Relaxed structures: Co3GaGe2

In Co3GaGe2, every Co atom was replaced by Ru, Rh or Ir. Each began in the structure of Co3GaGe2, and the atoms and the lattice relaxed within its symmetry.

Ir3GaGe2 (P6/mmm), held on the lattice of Co3GaGe2, relaxed in PBEsol:
{"group": "P6/mmm", "cell": {"a": 4.958, "c": 3.784}, "sites": [["Ga", "1a", 0, 0, 0], ["Ge", "2d", "1/3", "2/3", 0.5], ["Ir", "3f", 0, 0.5, 0]]}
